Relaxed structures from a DFT study of SiClN(C(CH3)(NCH3))(CH3) adsorbed on Sc/Si-terminated ScSi(010) (axes c < a < b)

They can include metastable forms and reference structures, such as a clean host or a free molecule. Learned potentials proposed many of the starting structures, and made any amorphous part.

A slab (C4ClH9N2Sc32Si33), relaxed in rev-vdW-DF2 with the first 32 atoms held:
81
Lattice="10.8048 0 0 -0.896 10.7675 0 0 0 25" pbc="T T F"
Sc 0.619 0.673 6
Sc 6.022 0.673 6
Sc 3.096 3.365 6
Sc 8.499 3.365 6
Sc 0.171 6.057 6
Sc 5.574 6.057 6
Sc 2.648 8.749 6
Sc 8.051 8.749 6
Si 3.321 0.673 6.562
Si 8.723 0.673 6.562
Si 0.395 3.365 6.562
Si 5.798 3.365 6.562
Si 2.873 6.057 6.562
Si 8.275 6.057 6.562
Si -0.053 8.749 6.562
Si 5.35 8.749 6.562
Si 4.559 2.019 8.182
Si 9.961 2.019 8.182
Si 1.634 4.711 8.182
Si 7.036 4.711 8.182
Si 4.111 7.403 8.182
Si 9.514 7.403 8.182
Si 1.186 10.095 8.182
Si 6.588 10.095 8.182
Sc 1.858 2.019 8.744
Sc 7.26 2.019 8.744
Sc 4.335 4.711 8.744
Sc 9.738 4.711 8.744
Sc 1.41 7.403 8.744
Sc 6.812 7.403 8.744
Sc 3.887 10.095 8.744
Sc 9.289 10.095 8.744
Sc 4.564 2.02 10.933
Sc 1.635 4.7 10.942
Sc 7.025 4.734 10.942
Sc 4.104 7.372 10.935
Sc 9.496 7.408 10.944
Sc 1.173 10.089 10.936
Sc 6.605 10.092 10.924
Sc 9.979 2.014 10.951
Si 7.286 2.048 11.445
Si 1.867 2.002 11.517
Si 4.332 4.698 11.531
Si 9.73 4.707 11.485
Si 1.401 7.394 11.487
Si 6.793 7.416 11.527
Si 3.877 10.064 11.47
Si 9.281 10.1 11.543
Si 6.074 0.68 12.92
Si 0.654 0.654 13.148
Si 8.476 3.377 13.112
Si 2.634 8.722 13.133
Si 3.08 3.349 13.167
Si 0.163 6.044 13.16
Si 5.561 6.064 13.196
Si 8.038 8.754 13.184
Sc 0.371 3.348 13.609
Sc 2.855 6.046 13.59
Sc 8.269 6.052 13.578
Sc -0.048 8.732 13.589
Sc 5.306 8.83 13.636
Sc 3.439 0.643 13.679
Sc 5.778 3.277 13.671
Sc 8.665 0.699 13.84
Si 5.552 0.915 15.389
N 9.396 1.445 15.817
H 0.565 2.11 15.78
H 10.113 3.455 15.816
N 7.318 0.493 15.854
C 8.146 1.593 16.206
C 10.387 2.431 16.182
H 6.082 9.215 16.274
H 7.858 3.713 16.473
H 7.751 9.765 16.61
C 6.691 10.048 16.668
C 7.66 2.765 17.004
H 6.594 2.687 17.242
H 10.511 2.531 17.274
Cl 4.736 0.798 17.509
H 6.387 10.203 17.717
H 8.224 2.809 17.954

A slab (C4ClH9N2Sc32Si33), relaxed in rev-vdW-DF2 with the first 32 atoms held:
81
Lattice="10.8048 0 0 -0.896 10.7675 0 0 0 25" pbc="T T F"
Sc 0.619 0.673 6
Sc 6.022 0.673 6
Sc 3.096 3.365 6
Sc 8.499 3.365 6
Sc 0.171 6.057 6
Sc 5.574 6.057 6
Sc 2.648 8.749 6
Sc 8.051 8.749 6
Si 3.321 0.673 6.562
Si 8.723 0.673 6.562
Si 0.395 3.365 6.562
Si 5.798 3.365 6.562
Si 2.873 6.057 6.562
Si 8.275 6.057 6.562
Si -0.053 8.749 6.562
Si 5.35 8.749 6.562
Si 4.559 2.019 8.182
Si 9.961 2.019 8.182
Si 1.634 4.711 8.182
Si 7.036 4.711 8.182
Si 4.111 7.403 8.182
Si 9.514 7.403 8.182
Si 1.186 10.095 8.182
Si 6.588 10.095 8.182
Sc 1.858 2.019 8.744
Sc 7.26 2.019 8.744
Sc 4.335 4.711 8.744
Sc 9.738 4.711 8.744
Sc 1.41 7.403 8.744
Sc 6.812 7.403 8.744
Sc 3.887 10.095 8.744
Sc 9.289 10.095 8.744
Sc 4.566 2.003 10.944
Sc 7.024 4.698 10.922
Sc 4.092 7.401 10.94
Sc 9.525 7.392 10.915
Sc 1.228 10.086 10.934
Sc 6.591 10.124 10.943
Sc 9.955 2.037 10.964
Sc 1.607 4.699 10.953
Si 9.34 10.123 11.439
Si 1.861 2.017 11.498
Si 7.263 2.022 11.523
Si 4.317 4.703 11.485
Si 9.719 4.719 11.523
Si 1.41 7.393 11.521
Si 6.779 7.382 11.465
Si 3.922 10.085 11.541
Si 8.051 8.778 12.887
Si 0.659 0.634 13.074
Si 8.441 3.428 13.116
Si 5.558 6.042 13.11
Si 6.066 0.675 13.2
Si 3.065 3.356 13.173
Si 0.155 6.034 13.169
Si 2.679 8.74 13.172
Sc 3.331 0.664 13.588
Sc 5.774 3.38 13.581
Sc 2.864 6.04 13.586
Sc -0.097 8.738 13.629
Sc 8.245 6.199 13.7
Sc 8.825 0.703 13.84
Sc 0.31 3.27 13.754
Sc 5.502 8.754 13.797
Si 8.401 8.869 15.195
Cl 10.069 2.192 15.802
N 7.788 7.153 15.902
N 5.552 7.82 15.87
H 3.601 8.548 16.119
H 3.703 6.772 16.161
C 6.481 7.011 16.33
H 9.798 6.875 16.413
H 8.846 5.378 16.542
C 4.223 7.712 16.463
C 8.825 6.468 16.718
H 5.157 5.522 17.151
H 6.878 5.099 17.267
C 6.162 5.926 17.326
H 4.246 7.724 17.566
H 8.69 6.652 17.795
H 6.188 6.316 18.358

A slab (C4ClH9N2Sc32Si33), relaxed in rev-vdW-DF2 with the first 32 atoms held:
81
Lattice="10.8048 0 0 -0.896 10.7675 0 0 0 25" pbc="T T F"
Sc 0.619 0.673 6
Sc 6.022 0.673 6
Sc 3.096 3.365 6
Sc 8.499 3.365 6
Sc 0.171 6.057 6
Sc 5.574 6.057 6
Sc 2.648 8.749 6
Sc 8.051 8.749 6
Si 3.321 0.673 6.562
Si 8.723 0.673 6.562
Si 0.395 3.365 6.562
Si 5.798 3.365 6.562
Si 2.873 6.057 6.562
Si 8.275 6.057 6.562
Si -0.053 8.749 6.562
Si 5.35 8.749 6.562
Si 4.559 2.019 8.182
Si 9.961 2.019 8.182
Si 1.634 4.711 8.182
Si 7.036 4.711 8.182
Si 4.111 7.403 8.182
Si 9.514 7.403 8.182
Si 1.186 10.095 8.182
Si 6.588 10.095 8.182
Sc 1.858 2.019 8.744
Sc 7.26 2.019 8.744
Sc 4.335 4.711 8.744
Sc 9.738 4.711 8.744
Sc 1.41 7.403 8.744
Sc 6.812 7.403 8.744
Sc 3.887 10.095 8.744
Sc 9.289 10.095 8.744
Sc 4.559 1.994 10.946
Sc 9.954 2.04 10.939
Sc 1.622 4.718 10.948
Sc 7.048 4.696 10.911
Sc 4.11 7.388 10.925
Sc 9.541 7.42 10.94
Sc 1.188 10.093 10.941
Sc 6.586 10.106 10.945
Si 1.86 2.025 11.495
Si 7.244 2.026 11.543
Si 4.319 4.672 11.453
Si 9.733 4.737 11.518
Si 1.419 7.402 11.523
Si 6.845 7.41 11.483
Si 3.898 10.08 11.512
Si 9.284 10.11 11.495
Si 5.597 5.98 12.922
Si 3.102 3.371 13.145
Si 8.504 3.401 13.13
Si 8.064 8.785 13.142
Si 6.013 0.635 13.157
Si 0.61 0.685 13.162
Si 0.179 6.068 13.2
Si 2.655 8.755 13.152
Sc 3.314 0.678 13.585
Sc 8.711 0.703 13.62
Sc 0.399 3.373 13.579
Sc 2.989 6.097 13.65
Sc -0.049 8.763 13.588
Sc 8.196 6.104 13.675
Sc 5.361 8.597 13.687
Sc 5.809 3.406 13.882
Si 5.602 6.545 15.426
H 8.619 2.065 15.818
N 6.594 2.73 15.867
N 5.498 4.734 15.883
H 7.327 0.789 15.98
C 6.677 4.012 16.182
C 7.627 1.811 16.277
H 8.797 4.432 16.291
H 3.421 4.772 16.269
H 4.206 3.225 16.681
C 4.327 4.317 16.698
C 7.868 4.634 16.853
H 7.738 5.713 16.998
H 7.785 1.807 17.369
Cl 5.628 7.291 17.565
H 4.439 4.674 17.735
H 7.998 4.177 17.852

A slab (C4ClH9N2Sc32Si33), relaxed in rev-vdW-DF2 with the first 32 atoms held:
81
Lattice="10.8048 0 0 -0.896 10.7675 0 0 0 25" pbc="T T F"
Sc 0.619 0.673 6
Sc 6.022 0.673 6
Sc 3.096 3.365 6
Sc 8.499 3.365 6
Sc 0.171 6.057 6
Sc 5.574 6.057 6
Sc 2.648 8.749 6
Sc 8.051 8.749 6
Si 3.321 0.673 6.562
Si 8.723 0.673 6.562
Si 0.395 3.365 6.562
Si 5.798 3.365 6.562
Si 2.873 6.057 6.562
Si 8.275 6.057 6.562
Si -0.053 8.749 6.562
Si 5.35 8.749 6.562
Si 4.559 2.019 8.182
Si 9.961 2.019 8.182
Si 1.634 4.711 8.182
Si 7.036 4.711 8.182
Si 4.111 7.403 8.182
Si 9.514 7.403 8.182
Si 1.186 10.095 8.182
Si 6.588 10.095 8.182
Sc 1.858 2.019 8.744
Sc 7.26 2.019 8.744
Sc 4.335 4.711 8.744
Sc 9.738 4.711 8.744
Sc 1.41 7.403 8.744
Sc 6.812 7.403 8.744
Sc 3.887 10.095 8.744
Sc 9.289 10.095 8.744
Sc 9.96 2.013 10.94
Sc 1.627 4.715 10.942
Sc 4.115 7.413 10.928
Sc 9.507 7.395 10.931
Sc 1.183 10.099 10.938
Sc 6.599 10.076 10.914
Sc 4.571 2.03 10.951
Sc 7.03 4.694 10.968
Si 1.827 1.996 11.498
Si 7.272 2.017 11.495
Si 4.353 4.74 11.488
Si 9.726 4.699 11.525
Si 1.397 7.419 11.485
Si 6.812 7.378 11.509
Si 3.89 10.099 11.475
Si 9.302 10.093 11.497
Si 6.075 0.622 13.039
Si 3.072 3.389 12.992
Si 0.155 6.066 13.141
Si 2.645 8.807 13.121
Si 0.636 0.66 13.152
Si 8.462 3.349 13.182
Si 5.579 6.028 13.188
Si 8.059 8.734 13.154
Sc 8.735 0.647 13.578
Sc 8.269 6.053 13.606
Sc 2.865 6.151 13.566
Sc 5.354 8.733 13.567
Sc -0.05 8.75 13.591
Sc 0.388 3.361 13.736
Sc 3.47 0.79 13.871
Sc 5.643 3.196 13.895
Si 3.162 4.221 15.267
C 4.751 1.891 15.675
N 3.626 1.042 15.834
H 6.935 1.994 16.035
N 4.549 3.353 15.954
H 6.212 0.367 16.075
Cl 0.997 3.332 16.173
C 6.038 1.418 16.35
H 2.288 0.06 17.104
C 3.17 0.717 17.168
H 6.199 3.869 17.219
C 5.103 3.958 17.19
H 4.855 5.03 17.205
H 6.003 1.484 17.453
H 2.864 1.617 17.736
H 3.94 0.186 17.762
H 4.686 3.488 18.096

A slab (C4ClH9N2Sc32Si33), relaxed in rev-vdW-DF2 with the first 32 atoms held:
81
Lattice="10.8048 0 0 -0.896 10.7675 0 0 0 25" pbc="T T F"
Sc 0.619 0.673 6
Sc 6.022 0.673 6
Sc 3.096 3.365 6
Sc 8.499 3.365 6
Sc 0.171 6.057 6
Sc 5.574 6.057 6
Sc 2.648 8.749 6
Sc 8.051 8.749 6
Si 3.321 0.673 6.562
Si 8.723 0.673 6.562
Si 0.395 3.365 6.562
Si 5.798 3.365 6.562
Si 2.873 6.057 6.562
Si 8.275 6.057 6.562
Si -0.053 8.749 6.562
Si 5.35 8.749 6.562
Si 4.559 2.019 8.182
Si 9.961 2.019 8.182
Si 1.634 4.711 8.182
Si 7.036 4.711 8.182
Si 4.111 7.403 8.182
Si 9.514 7.403 8.182
Si 1.186 10.095 8.182
Si 6.588 10.095 8.182
Sc 1.858 2.019 8.744
Sc 7.26 2.019 8.744
Sc 4.335 4.711 8.744
Sc 9.738 4.711 8.744
Sc 1.41 7.403 8.744
Sc 6.812 7.403 8.744
Sc 3.887 10.095 8.744
Sc 9.289 10.095 8.744
Sc 4.544 2.017 10.931
Sc 7.009 4.749 10.921
Sc 4.115 7.365 10.947
Sc 9.503 7.428 10.938
Sc 6.614 10.083 10.91
Sc 9.979 2.028 10.963
Sc 1.636 4.678 10.979
Sc 1.185 10.094 10.951
Si 7.259 2.051 11.4
Si 9.741 4.742 11.445
Si 1.411 7.383 11.497
Si 6.794 7.419 11.543
Si 3.882 10.052 11.468
Si 9.292 10.107 11.532
Si 1.869 2.01 11.571
Si 4.333 4.681 11.578
Si 6.086 0.661 12.882
Si 8.442 3.459 12.943
Si 2.646 8.72 13.138
Si 0.684 0.623 13.156
Si 3.076 3.338 13.232
Si 0.158 6.004 13.174
Si 5.56 6.058 13.214
Si 8.042 8.781 13.18
Sc 2.849 6.051 13.625
Sc 8.268 6.068 13.572
Sc -0.036 8.706 13.596
Sc 3.535 0.65 13.748
Sc 5.322 8.849 13.705
Sc 8.695 0.83 13.781
Sc 5.869 3.204 13.767
Sc 0.098 3.221 13.875
N 9.457 2.304 15.286
Si 5.69 0.619 15.439
C 8.017 2.243 15.448
N 7.518 0.889 15.721
H 7.662 4.35 15.78
H 0.524 2.843 16.163
H 6.255 3.295 16.237
C 7.365 3.373 16.209
C 10.355 2.349 16.441
H 8.295 10.634 16.573
C 8.15 0.132 16.823
H 10.66 1.367 16.843
H 6.696 9.965 16.975
H 9.951 2.961 17.267
H 7.654 3.393 17.279
Cl 5.074 0.763 17.586
H 8.137 0.696 17.771
